Relaxed structures: P6/mmm MgB2(10-11) on Im-3m V(100)

2 cells of MgB2(10-11) on 3 of V(100), with [1-210] along [001]; the film is strained by +1.8% and −2.9% in the plane and −0.3% along its normal. The learned potential PET-MAD placed the film on the substrate, for up to three pairs of terminations. DFT then relaxed up to 6 Å on each side of the interface, with the rest of the substrate held and the rest of the film rigid, and the same atoms of each slab alone.

The interface (24 B, 12 Mg and 24 V atoms), relaxed in r2SCAN+rVV10:
60
Lattice="2.9789 0 0 0 8.9367 0 0 0 35.84" pbc="T T F"
V 1.486 1.482 6.516
V 1.486 4.461 6.516
V 1.486 7.44 6.516
V 2.978 2.973 7.852
V 2.978 5.952 7.852
V 2.978 8.931 7.852
V 1.489 1.487 9.35
V 1.489 4.466 9.35
V 1.489 7.445 9.35
V 0 2.977 10.876
V 0 5.956 10.876
V 0 8.935 10.876
V 1.479 1.5 12.291
V 1.423 7.412 12.313
V 1.501 4.442 12.374
V 2.875 8.874 13.773
V 0.094 3.026 13.852
V 2.928 5.922 13.889
V 1.536 1.464 15.141
V 1.349 7.496 15.331
V 1.615 4.502 15.411
V 2.882 6.209 16.75
V 2.704 0.172 16.752
V 0.79 2.763 16.969
B 1.242 7.558 17.698
B 2.377 2.313 18.475
Mg 2.3 4.652 18.742
B 2.663 7.556 18.708
Mg 1.069 0.504 18.988
B 0.889 2.838 19.195
B 2.56 8.357 20.434
B 0.934 3.962 20.525
Mg 0.987 6.452 20.794
Mg 2.464 1.996 20.96
B 2.429 4.522 21.211
B 1.043 8.887 21.196
B 1.006 1.058 22.616
B 2.473 5.579 22.599
Mg 0.978 3.62 22.992
Mg 2.497 8.046 22.965
B 2.481 1.641 23.334
B 0.992 6.11 23.334
B 2.482 2.728 24.738
B 0.992 7.196 24.738
Mg 0.99 0.762 25.066
Mg 2.48 5.23 25.066
B 0.992 3.285 25.429
B 2.481 7.754 25.429
B 0.99 4.372 26.849
B 2.48 8.84 26.849
Mg 2.479 2.397 27.102
Mg 0.99 6.866 27.102
B 0.991 0.385 27.53
B 2.48 4.853 27.53
B 0.99 1.494 29.064
B 2.479 5.963 29.064
Mg 0.988 3.989 29.315
Mg 2.478 8.457 29.315
B 2.481 1.971 29.439
B 0.991 6.439 29.439

The strained slab of P6/mmm MgB2(10-11) alone (24 B and 12 Mg atoms), relaxed in r2SCAN+rVV10:
36
Lattice="2.9789 0 0 0 8.9367 0 0 0 24" pbc="T T F"
B 2.463 2.436 6.531
B 0.974 6.904 6.531
Mg 0.974 0.416 6.692
Mg 2.463 4.884 6.693
B 0.974 2.902 6.891
B 2.463 7.37 6.891
B 0.974 4 8.489
B 2.464 8.468 8.489
Mg 2.464 1.973 8.897
Mg 0.974 6.441 8.897
B 2.464 4.457 9.146
B 0.974 8.926 9.146
B 0.974 1.095 10.604
B 2.464 5.564 10.604
Mg 0.974 3.602 10.955
Mg 2.464 8.07 10.955
B 2.464 1.635 11.301
B 0.974 6.104 11.301
B 2.464 2.722 12.705
B 0.975 7.191 12.705
Mg 0.973 0.756 13.033
Mg 2.462 5.225 13.033
B 0.974 3.28 13.396
B 2.463 7.748 13.396
B 0.973 4.366 14.816
B 2.462 8.834 14.816
Mg 2.462 2.392 15.069
Mg 0.972 6.86 15.069
B 0.973 0.379 15.497
B 2.462 4.847 15.497
B 0.973 1.489 17.03
B 2.462 5.957 17.03
Mg 0.97 3.983 17.282
Mg 2.46 8.451 17.282
B 2.463 1.965 17.406
B 0.974 6.434 17.406
